Relaxed structures from a DFT study of these cases:
- an O vacancy with 2 N in place of 2 O beside it near the interface of amorphous HfO2 on amorphous InGa3Zn2O8
- an O vacancy near the interface of amorphous HfO2 on amorphous InGa3Zn2O8

They can include metastable forms and reference structures, such as a clean host or a free molecule. Learned potentials proposed many of the starting structures, and made any amorphous part.

A periodic cell (Ga30Hf40In10N2O157Zn20), relaxed in HSE06:
259
Lattice="11 0 0 0 11 0 0 0 25.96" pbc="T T T"
O 6.338 8.342 0
Ga 0.87 4.828 0.205
O 0.637 1.317 0.388
Ga 1.83 9.314 0.564
O 4.541 5.718 0.718
O 4.317 10.973 0.663
O 0.599 7.974 0.789
O 3.485 8.438 0.905
Zn 4.774 1.876 1.007
O 10.269 5.806 0.964
In 9.746 2.425 1.103
O 7.69 9.964 1.313
Zn 7.284 0.849 1.704
O 1.845 5.49 1.679
O 7.202 5.842 1.703
Zn 7.1 7.951 1.795
In 9.769 9.828 1.837
O 1.018 10.33 1.921
Ga 1.401 1.276 2.133
Zn 5.747 4.557 2.124
Ga 4.517 9.762 2.096
O 3.154 2.011 2.18
O 6.235 2.596 2.152
Ga 0.521 6.75 2.273
O 9.064 7.796 2.311
O 0.598 3.021 2.386
In 3.477 6.764 2.444
O 9.341 0.857 2.479
Ga 8.909 5.576 2.53
O 8.895 3.698 2.551
Zn 2.64 3.829 2.702
O 5.24 8.073 2.851
O 5.765 0.042 3
O 1.717 7.841 3.146
O 4.243 4.919 3.359
O 3.325 10.153 3.443
O 10.597 5.774 3.553
Zn 4.042 0.986 3.705
Zn 7.581 2.821 3.652
Ga 1.49 9.649 3.71
Ga 0.184 4.055 3.89
O 1.163 0.742 4.048
O 10.296 9.644 3.972
O 8.177 6.068 4.258
In 10.084 0.786 4.514
In 9.066 7.954 4.473
Ga 6.749 10.655 4.48
O 1.915 4.293 4.55
Ga 5.462 7.894 4.702
O 7.116 8.892 4.658
O 8.016 0.988 4.931
O 3.493 6.928 4.856
O 10.257 2.952 5.024
O 6.582 3.595 5.054
Ga 3.474 5.084 5.144
O 3.678 1.928 5.276
Ga 7.217 5.209 5.524
O 1.622 9.345 5.568
O 5.905 6.458 5.707
O 5.885 0.232 5.991
In 1.902 1.187 6.004
Zn 5.062 2.898 6.143
Ga 2.793 8.079 6.087
O 4.598 8.726 6.32
O 9.751 7.889 6.419
O 10.805 0.31 6.548
Zn 0.03 9.303 6.7
Ga 7.45 1.112 6.777
Ga 10.457 3.392 6.796
O 4.085 4.536 6.798
Ga 4.758 10.395 7.147
O 7.94 5.218 7.233
O 1.06 2.611 7.275
O 10.533 5.143 7.258
O 3.035 0.004 7.402
Zn 5.697 7.261 7.405
O 9.08 2.322 7.536
O 6.309 2.336 7.553
Ga 9.11 6.639 7.609
O 2.074 7.485 7.661
O 8.315 10.755 7.762
Ga 9.909 0.65 8.186
Zn 0.925 5.969 8.159
O 7.425 7.679 8.227
In 7.669 3.634 8.629
O 5.798 10.434 8.641
Ga 4.208 4.686 8.717
O 0.424 9.785 8.652
Zn 1.849 2.537 8.948
O 4.572 6.693 8.862
Ga 7.468 9.442 8.876
Ga 2.207 10.327 8.917
Zn 5.452 1.614 9.221
O 3.79 2.9 9.158
O 10.217 6.946 9.163
O 2.397 5.466 9.431
Ga 2.897 7.424 9.39
O 5.984 4.662 9.523
O 3.506 9.204 9.574
O 1.938 0.737 9.999
O 9.919 1.018 9.998
Ga 10.756 8.683 10.025
O 7.185 2.072 10.07
O 8.965 9.34 10.134
In 6.331 6.646 10.195
O 8.787 4.258 10.309
O 6.43 8.855 10.493
O 1.428 7.808 10.564
O 1.198 3.081 10.677
Ga 9.586 5.902 10.652
Ga 4.89 9.957 10.673
O 4.77 0.774 10.791
Ga 8.363 1.039 11.037
Ga 1.743 4.837 11.115
Zn 0.446 0.379 11.17
O 8.158 6.892 11.164
In 3.233 2.04 11.264
Zn 7.223 3.554 11.498
O 3.352 4.103 11.74
N 10.987 5.298 11.686
Ga 7.957 8.814 11.666
O 0.13 9.555 11.81
In 10.367 3.193 11.888
O 5.088 6.733 11.86
O 7.695 10.748 12.177
O 8.449 2.298 12.443
O 4.589 9.507 12.421
Ga 4.579 5.151 12.515
Ga 1.323 8.104 12.463
O 10.894 1.317 12.72
O 6.101 4.16 12.858
O 2.282 6.492 12.892
O 2.724 1.015 12.985
Zn 5.675 8.12 13.179
O 7.616 8.256 13.39
O 10.785 7.678 13.53
O 0.905 3.669 13.58
Zn 10.297 9.609 13.699
Zn 3.495 10.35 13.657
Hf 0.311 5.641 13.77
Hf 7.355 0.667 14.054
Hf 1.274 1.799 14.128
O 2.226 8.751 14.11
O 5.653 1.906 14.447
O 4.267 5.249 14.396
Zn 8.484 6.898 14.443
N 9.514 5.286 14.572
Hf 3.207 6.97 14.731
O 8.903 10.528 14.71
Hf 5.683 3.906 14.905
O 4.975 7.949 14.988
O 0.502 10.824 15.08
O 8.35 2.013 15.278
O 6.141 10.597 15.31
O 1.593 5.844 15.391
O 2.73 2.285 15.544
O 3.346 10.618 15.619
O 0.015 2.276 15.745
O 7.136 4.838 15.771
Hf 9.264 3.824 15.878
Hf 9.813 0.722 16.087
Hf 4.61 1.157 16.088
Hf 1.685 9.547 16.152
O 7.861 7.622 16.281
Hf 6.166 8.851 16.484
O 4.991 3.246 16.655
O 2.725 7.707 16.682
O 10.93 7.942 16.692
O 0.079 4.284 17.011
Hf 1.787 2.995 17.173
Hf 0.951 6.294 17.254
O 10.159 10.338 17.527
O 5.89 1.069 17.641
O 5.455 7.141 17.564
O 8.67 4.424 17.661
Hf 7.046 5.767 17.658
Hf 9.19 8.444 17.75
O 7.553 9.695 17.843
O 9.413 1.836 17.857
O 2.094 10.138 17.942
O 3.374 1.836 17.997
O 2.293 4.786 18.113
O 5.009 9.585 18.079
Hf 3.765 7.993 18.51
O 0.863 1.88 18.58
Hf 5.258 2.775 18.725
O 8.315 6.875 18.771
Hf 10.147 3.65 18.909
O 6.095 4.612 18.904
O 10.849 5.736 18.981
O 1.718 7.446 19.015
Hf 10.072 0.462 19.222
Hf 6.425 10.882 19.244
Hf 2.683 0.475 19.381
O 10.21 8.404 19.545
O 6.913 2.029 19.782
O 3.876 6.404 19.795
O 4.631 0.887 20.031
Hf 1.808 5.567 20.03
O 3.241 9.394 20.129
O 8.398 10.756 20.119
O 8.875 4.491 20.22
O 0.762 10.828 20.218
O 0.736 3.881 20.405
O 9.822 2.089 20.488
O 4.339 3.451 20.461
Hf 9.516 6.46 20.471
Hf 0.983 8.783 20.545
O 6.174 9.72 20.983
O 2.383 1.655 21.136
Hf 7.665 3.178 21.243
Hf 4.703 5.295 21.325
O 0.459 6.792 21.312
O 8.118 7.668 21.338
Hf 0.542 2.23 21.561
O 6.669 4.892 21.825
Hf 8.149 9.603 21.822
O 2.652 5.537 21.856
Hf 4.387 9.035 21.898
Hf 4.253 1.986 21.996
O 10.325 9.45 21.954
O 5.321 7.169 22.067
O 2.301 8.43 22.191
O 9.155 5.657 22.448
O 6.259 2.126 22.502
O 4.228 10.95 22.537
O 4.272 3.941 22.948
Hf 7.271 6.646 22.926
O 8.703 2.791 22.951
Hf 1.637 6.772 23.138
O 0.465 3.424 23.151
O 0.464 0.896 23.251
O 7.26 8.662 23.503
O 8.711 10.721 23.508
Hf 10.693 10.122 23.773
Hf 9.658 4.357 23.889
O 3.177 1.693 24.044
O 0.317 8.177 23.997
O 4.311 8.915 24.03
Hf 7.118 2.182 24.409
O 5.82 5.925 24.445
O 3.128 6.35 24.435
O 0.32 5.767 24.534
Hf 3.935 10.851 24.576
O 6.096 0.285 24.68
Hf 1.282 2.169 24.681
O 8.514 6.504 24.702
Hf 4.154 4.461 24.841
O 1.943 10.256 24.971
O 8.032 3.904 25.061
Hf 7.516 9.933 25.152
O 5.431 2.978 25.418
Hf 10.187 7.33 25.43
Hf 4.676 7.434 25.353
O 10.679 3.479 25.544
O 2.336 3.805 25.492
O 9.622 9.386 25.544
Zn 7.218 5.467 25.806
O 8.229 1.274 25.885

A periodic cell (Ga30Hf40In10N2O157Zn20), relaxed in HSE06:
259
Lattice="11 0 0 0 11 0 0 0 25.96" pbc="T T T"
O 6.361 8.332 -0.003
Ga 0.88 4.826 0.208
O 0.652 1.315 0.378
Ga 1.838 9.308 0.564
O 4.547 5.714 0.724
O 4.317 10.975 0.664
O 0.627 7.952 0.775
O 3.498 8.439 0.908
Zn 4.778 1.877 1.013
O 10.273 5.802 0.965
In 9.751 2.431 1.101
O 7.688 9.968 1.316
Zn 7.287 0.857 1.701
O 1.85 5.484 1.686
O 7.207 5.845 1.702
Zn 7.105 7.953 1.801
In 9.768 9.837 1.839
O 1.017 10.326 1.916
Ga 1.403 1.276 2.128
Zn 5.747 4.564 2.13
Ga 4.517 9.767 2.101
O 3.156 2.012 2.184
O 6.239 2.603 2.151
Ga 0.522 6.747 2.273
O 9.075 7.8 2.305
O 0.596 3.019 2.381
O 9.343 0.865 2.475
Ga 8.911 5.576 2.533
In 3.476 6.768 2.451
O 8.895 3.699 2.553
Zn 2.647 3.829 2.709
O 5.239 8.077 2.857
O 5.76 0.05 2.996
O 1.715 7.845 3.142
O 4.242 4.931 3.368
O 3.322 10.155 3.447
O 10.596 5.774 3.555
Zn 4.037 0.987 3.715
Zn 7.577 2.827 3.658
Ga 1.486 9.651 3.712
Ga 0.184 4.055 3.887
O 1.159 0.742 4.043
O 10.287 9.653 3.971
O 8.168 6.08 4.252
In 10.079 0.796 4.511
In 9.061 7.963 4.47
Ga 6.75 10.667 4.473
O 1.914 4.29 4.55
Ga 5.456 7.912 4.71
O 7.114 8.904 4.653
O 8.009 1.006 4.923
O 3.475 6.937 4.87
O 10.26 2.957 5.027
O 6.569 3.61 5.052
Ga 3.463 5.096 5.151
O 3.667 1.937 5.282
Ga 7.203 5.226 5.517
O 1.601 9.338 5.566
O 5.895 6.476 5.713
O 5.877 0.248 5.976
In 1.886 1.2 6.002
Zn 5.047 2.915 6.148
Ga 2.781 8.089 6.103
O 4.589 8.738 6.321
O 9.725 7.907 6.423
O 10.789 0.32 6.542
Zn 0.011 9.315 6.702
Ga 7.435 1.133 6.772
Ga 10.448 3.41 6.8
O 4.071 4.551 6.806
Ga 4.754 10.413 7.135
O 7.92 5.242 7.225
O 1.044 2.614 7.284
O 10.521 5.161 7.253
Zn 5.667 7.265 7.418
O 3.02 10.989 7.38
O 9.059 2.343 7.525
O 6.289 2.348 7.554
Ga 9.082 6.658 7.614
O 2.055 7.518 7.687
O 8.294 10.775 7.76
Ga 9.887 0.676 8.173
Zn 0.899 5.996 8.169
O 7.39 7.702 8.248
In 7.633 3.658 8.619
O 5.773 10.473 8.638
Ga 4.195 4.704 8.731
O 0.407 9.807 8.655
Zn 1.882 2.533 8.936
O 4.542 6.715 8.882
Ga 7.432 9.475 8.888
Ga 2.206 10.306 8.897
Zn 5.437 1.612 9.243
O 3.798 2.91 9.168
O 10.187 6.969 9.159
O 2.372 5.47 9.434
Ga 2.862 7.431 9.43
O 5.963 4.694 9.525
O 3.488 9.207 9.62
O 1.988 0.736 9.965
O 9.91 1.054 9.983
Ga 10.722 8.697 10.015
O 7.162 2.106 10.074
O 8.938 9.374 10.137
In 6.324 6.676 10.201
O 8.724 4.326 10.274
O 6.397 8.894 10.517
O 1.371 7.824 10.583
O 1.206 3.036 10.681
Ga 9.569 5.926 10.662
Ga 4.847 9.968 10.739
O 4.772 0.789 10.845
Ga 8.35 1.092 11.034
Zn 0.481 0.418 11.075
Ga 1.726 4.815 11.109
O 8.15 6.933 11.183
In 3.223 2.044 11.311
Zn 7.229 3.621 11.503
O 3.345 4.117 11.733
N 10.97 5.26 11.651
Ga 7.938 8.852 11.68
O 0.099 9.593 11.803
In 10.383 3.17 11.877
O 5.096 6.727 11.882
O 7.688 10.807 12.181
O 8.501 2.381 12.402
Ga 4.572 5.149 12.534
Ga 1.186 8.107 12.511
O 4.559 9.534 12.493
O 10.847 1.17 12.716
O 6.052 4.093 12.886
O 2.249 6.527 12.9
O 2.63 1.017 13.008
Zn 5.65 8.11 13.204
O 10.67 7.545 13.444
O 7.572 8.318 13.396
Zn 10.266 10.328 13.43
O 0.92 3.623 13.471
Zn 3.384 10.339 13.698
Hf 0.285 5.603 13.755
Hf 7.167 0.638 14.081
Hf 1.203 1.812 14.191
O 2.09 8.762 14.171
Zn 8.685 7.043 14.316
O 4.227 5.249 14.409
O 5.438 1.853 14.455
N 9.472 5.276 14.542
Hf 3.151 6.991 14.731
O 8.793 10.577 14.687
Hf 5.583 3.851 14.926
O 4.93 7.947 15.005
O 0.427 10.923 15.148
O 8.038 1.996 15.326
O 10.587 2.337 15.414
O 1.563 5.823 15.378
O 6.037 10.569 15.351
O 2.556 2.278 15.641
O 3.229 10.616 15.657
Hf 9.108 3.812 15.797
O 7.06 4.746 15.801
Hf 9.643 0.755 16.086
Hf 4.529 1.086 16.156
Hf 1.526 9.541 16.207
O 7.874 7.606 16.284
Hf 6.165 8.803 16.486
O 4.829 3.221 16.68
O 2.68 7.693 16.694
O 10.941 7.939 16.698
O 0.197 4.165 17.021
Hf 0.967 6.267 17.247
Hf 1.955 3.065 17.352
O 10.202 10.344 17.5
O 5.911 1.072 17.644
O 8.748 4.503 17.611
Hf 7.072 5.777 17.629
O 5.453 7.14 17.571
Hf 9.193 8.448 17.745
O 7.573 9.718 17.807
O 9.368 1.835 17.862
O 2.105 10.06 17.994
O 3.411 1.739 18.062
O 2.391 4.9 18.146
O 5.016 9.593 18.078
Hf 3.746 8.011 18.504
O 0.846 1.887 18.552
Hf 5.301 2.759 18.739
Hf 10.18 3.634 18.847
O 6.136 4.582 18.844
O 8.31 6.894 18.781
O 10.865 5.735 18.956
O 1.717 7.466 19.048
Hf 10.108 0.461 19.206
Hf 6.457 10.878 19.244
Hf 2.736 0.384 19.441
O 10.213 8.409 19.544
O 6.953 2.022 19.788
O 3.893 6.447 19.837
O 4.686 0.872 20.069
Hf 1.817 5.61 20.059
O 8.432 10.741 20.106
O 8.898 4.475 20.181
O 3.285 9.398 20.154
O 0.782 10.83 20.233
O 0.79 3.874 20.35
O 9.854 2.083 20.482
O 4.372 3.453 20.457
Hf 9.517 6.438 20.451
Hf 0.964 8.78 20.561
O 6.205 9.706 20.985
O 2.417 1.643 21.127
Hf 7.707 3.182 21.24
Hf 4.71 5.298 21.344
O 0.454 6.785 21.323
O 8.149 7.66 21.35
Hf 0.573 2.24 21.541
O 6.684 4.89 21.804
Hf 8.174 9.596 21.822
O 2.658 5.531 21.878
Hf 4.42 9.021 21.914
Hf 4.285 1.978 21.999
O 10.347 9.449 21.961
O 5.346 7.159 22.094
O 2.318 8.421 22.19
O 9.159 5.623 22.426
O 6.283 2.126 22.501
O 4.248 10.94 22.543
Hf 7.291 6.636 22.925
O 8.721 2.785 22.957
O 4.288 3.938 22.952
O 0.479 3.43 23.134
O 0.483 0.899 23.238
Hf 1.65 6.775 23.154
O 7.285 8.656 23.506
O 8.729 10.718 23.511
Hf 10.712 10.129 23.781
Hf 9.669 4.358 23.891
O 3.19 1.688 24.042
O 0.321 8.177 23.999
O 4.327 8.91 24.041
Hf 7.131 2.177 24.408
O 3.143 6.351 24.442
O 0.33 5.767 24.538
O 5.836 5.914 24.453
Hf 3.941 10.847 24.579
O 6.106 0.28 24.682
Hf 1.293 2.173 24.671
O 8.539 6.475 24.688
Hf 4.168 4.457 24.846
O 1.947 10.247 24.966
O 8.046 3.892 25.069
Hf 7.528 9.932 25.154
O 5.441 2.971 25.418
Hf 10.195 7.33 25.435
Hf 4.693 7.428 25.362
O 10.694 3.476 25.54
O 2.347 3.806 25.49
O 9.634 9.386 25.554
Zn 7.234 5.457 25.809
O 8.242 1.266 25.884

A periodic cell (Ga30Hf40In10N2O157Zn20, charge +4, net moment 2 μB), relaxed in HSE06:
259
Lattice="11 0 0 0 11 0 0 0 25.96" pbc="T T T"
O 6.359 8.36 0.003
Ga 0.902 4.919 0.167
O 0.656 1.461 0.495
Ga 1.865 9.403 0.582
O 4.429 10.952 0.654
O 4.574 5.754 0.752
O 10.345 5.896 0.937
O 0.525 8.152 0.863
O 3.49 8.472 0.917
Zn 4.896 1.861 0.969
In 9.732 2.444 1.076
O 7.784 9.932 1.33
O 1.904 5.627 1.612
O 7.271 5.855 1.74
Zn 7.372 0.817 1.789
Zn 7.161 7.961 1.8
In 9.849 9.79 1.878
Zn 5.772 4.582 2.041
O 1.097 10.414 1.957
O 3.264 1.994 2.105
Ga 4.592 9.796 2.125
Ga 1.482 1.348 2.196
O 6.272 2.644 2.191
Zn 2.757 3.881 2.293
Ga 0.562 6.83 2.277
O 9.096 7.76 2.424
O 9.409 0.868 2.489
O 8.975 3.72 2.537
In 3.539 6.823 2.455
O 0.919 3.177 2.613
Ga 8.991 5.602 2.593
O 5.341 8.108 2.849
O 5.869 0.066 3.037
O 1.782 7.88 3.199
O 4.181 4.813 3.325
O 3.416 10.213 3.482
Zn 7.611 2.946 3.645
O 10.708 5.802 3.565
Zn 4.152 1.079 3.677
Ga 1.566 9.708 3.713
O 10.353 9.642 4.014
O 1.214 0.765 4.074
Ga 0.422 4.181 4.085
O 8.313 6.009 4.394
In 10.129 0.799 4.511
In 9.125 7.95 4.562
Ga 6.787 10.653 4.554
Ga 5.596 7.833 4.706
O 3.746 6.933 4.754
O 7.176 8.895 4.768
O 8.076 0.961 4.993
O 10.389 2.986 5.064
Ga 3.682 5.042 5.122
O 3.728 2.088 5.217
O 1.855 4.738 5.234
O 6.811 3.528 5.263
O 1.72 9.384 5.579
Ga 7.391 5.188 5.719
O 6.036 6.416 5.781
Ga 2.903 8.084 5.906
O 5.862 0.301 6.032
In 1.998 1.219 5.961
Zn 5.196 2.82 6.199
O 4.659 8.722 6.365
O 10.878 0.243 6.545
O 9.8 7.86 6.545
Zn 0.146 9.233 6.718
Ga 7.457 1.184 6.775
Ga 10.517 3.349 6.848
O 4.274 4.486 6.83
Zn 1.641 5.357 7.124
Ga 4.75 10.396 7.173
O 1.148 2.582 7.276
O 3.061 0.101 7.426
O 10.749 5.083 7.365
Zn 5.672 7.243 7.437
O 2.204 7.259 7.392
O 8.102 5.236 7.474
O 9.122 2.344 7.603
Ga 9.536 6.451 7.678
O 8.281 10.746 7.707
O 6.371 2.304 7.762
Ga 9.915 0.633 8.049
O 7.137 7.738 8.555
Ga 4.348 4.582 8.74
O 0.515 9.542 8.747
O 5.75 10.42 8.73
Zn 2.154 2.762 8.839
In 7.771 3.571 8.842
Ga 7.381 9.508 8.795
O 4.545 6.569 8.922
Ga 2.104 10.525 8.917
O 2.414 4.92 8.964
Ga 2.916 7.473 9.078
Zn 5.587 1.333 9.41
O 4.037 2.808 9.422
O 10.018 7.075 9.427
O 3.341 9.255 9.459
O 6.058 4.543 9.735
O 10.058 0.658 9.823
O 1.94 1.038 9.915
N 0.287 3.693 9.978
Ga 10.44 8.83 10.094
O 7.416 1.859 10.281
In 6.224 6.658 10.293
O 8.602 9.54 10.322
Ga 1.504 5.342 10.611
O 1.91 7.17 10.583
O 8.666 4.339 10.685
Ga 8.521 0.454 10.934
Ga 9.383 6.03 10.858
Ga 4.452 9.794 10.891
O 0.042 3.003 10.963
O 5.906 8.693 11.045
O 4.714 0.588 11.064
Zn 0.488 0.916 11.201
In 3.381 2.141 11.429
Zn 6.317 3.233 11.44
O 7.99 7.027 11.421
O 2.425 4.171 11.726
O 10.947 5.766 11.806
O 0.116 9.052 11.876
O 5.165 6.13 12.019
Ga 7.499 8.818 11.991
O 9.813 0.923 12.33
In 9.217 3.006 12.258
O 3.334 9.278 12.322
Ga 1.831 8.16 12.364
O 7.471 10.679 12.365
O 1.869 1.334 12.616
O 4.772 3.328 12.626
Ga 3.848 5 12.576
O 7.358 2.539 12.988
O 2.349 6.385 13.062
Zn 10.168 10.209 13.35
Zn 5.926 6.939 13.535
Hf 0.469 5.269 13.733
O 7.434 8.107 13.736
O 10.399 3.613 13.807
Zn 4.206 9.613 14.002
Hf 7.283 0.776 14.129
O 4.365 5.249 14.436
O 1.721 8.293 14.424
Hf 1.857 1.042 14.525
Zn 8.649 7.059 14.748
O 7.371 4.862 14.777
O 8.796 10.592 14.816
Hf 5.692 3.802 14.886
O 4.783 7.923 14.864
O 0.373 10.59 14.904
O 5.671 1.813 14.969
Hf 3.064 6.796 14.977
O 5.865 10.399 15.033
N 10.152 5.942 15.08
O 3.088 10.647 15.226
O 8.532 2.109 15.3
O 1.737 5.217 15.351
O 3.09 2.285 15.516
Hf 9.095 4.094 15.585
O 0.555 1.906 15.786
Hf 9.882 0.799 16.087
Hf 4.57 0.759 16.333
Hf 1.162 9.235 16.292
Hf 6.125 8.819 16.422
O 7.744 7.495 16.451
O 2.373 7.499 16.757
O 10.708 7.904 16.802
O 5.592 4.034 16.871
O 10.86 3.996 16.907
Hf 0.522 5.995 16.92
Hf 1.831 2.955 17.113
O 8.393 4.5 17.398
O 5.297 7.28 17.517
O 4.72 9.854 17.459
O 10.233 10.3 17.459
O 6.022 1.217 17.651
Hf 6.792 5.765 17.804
O 2.154 10.066 17.789
O 9.48 1.788 17.866
O 3.529 1.892 17.916
Hf 9.008 8.442 17.908
O 7.388 9.713 17.856
O 2.053 4.801 17.984
O 1.048 1.771 18.536
Hf 3.534 8.181 18.453
Hf 5.333 2.908 18.77
Hf 10.043 3.631 18.843
O 10.692 5.771 18.799
O 8.094 6.881 18.893
Hf 10.184 0.444 19.228
O 1.613 7.665 19.168
Hf 6.549 0.113 19.342
Hf 2.719 0.488 19.349
O 5.983 4.862 19.335
O 3.75 6.474 19.603
O 10.042 8.42 19.62
O 6.969 2.185 19.816
Hf 1.727 5.705 19.877
O 4.708 0.978 19.98
O 3.502 9.53 20.015
O 8.754 4.481 20.06
O 0.858 10.739 20.141
O 8.467 10.817 20.102
O 0.639 3.958 20.275
O 9.941 2.077 20.437
O 4.249 3.451 20.406
Hf 9.424 6.418 20.472
Hf 0.819 8.772 20.67
O 6.239 9.823 20.957
O 2.384 1.648 21.09
Hf 4.688 5.363 21.128
O 0.346 6.756 21.322
Hf 7.651 3.333 21.377
O 8.169 7.685 21.432
Hf 0.595 2.375 21.555
O 2.626 5.587 21.692
O 6.58 4.938 21.92
Hf 4.43 9.09 21.867
Hf 8.147 9.641 21.866
Hf 4.245 2.051 22.005
O 5.31 7.211 21.976
O 10.303 9.52 21.989
O 2.345 8.435 22.07
O 9.032 5.495 22.354
O 4.252 0.002 22.521
O 6.257 2.191 22.506
O 4.231 4.005 22.876
Hf 7.22 6.666 22.941
O 8.736 2.802 22.986
Hf 1.699 6.772 23.078
O 0.523 3.513 23.168
O 0.455 0.984 23.264
O 7.215 8.714 23.502
O 8.702 10.778 23.521
Hf 10.707 10.201 23.805
Hf 9.668 4.408 23.922
O 3.204 1.758 24.029
O 0.435 8.257 23.983
O 4.293 8.95 24.022
Hf 7.15 2.188 24.424
O 3.169 6.362 24.387
O 0.357 5.826 24.478
O 5.843 5.968 24.479
O 8.601 6.504 24.633
Hf 3.975 10.896 24.565
O 6.12 0.322 24.66
Hf 1.313 2.209 24.713
Hf 4.195 4.487 24.77
O 1.952 10.398 25.012
O 8.068 3.92 25.101
Hf 7.529 9.957 25.172
O 5.47 3.014 25.395
Hf 10.257 7.39 25.384
Hf 4.677 7.482 25.371
O 2.385 3.853 25.537
O 9.629 9.406 25.487
O 10.716 3.542 25.561
Zn 7.293 5.524 25.823
O 8.226 1.279 25.928
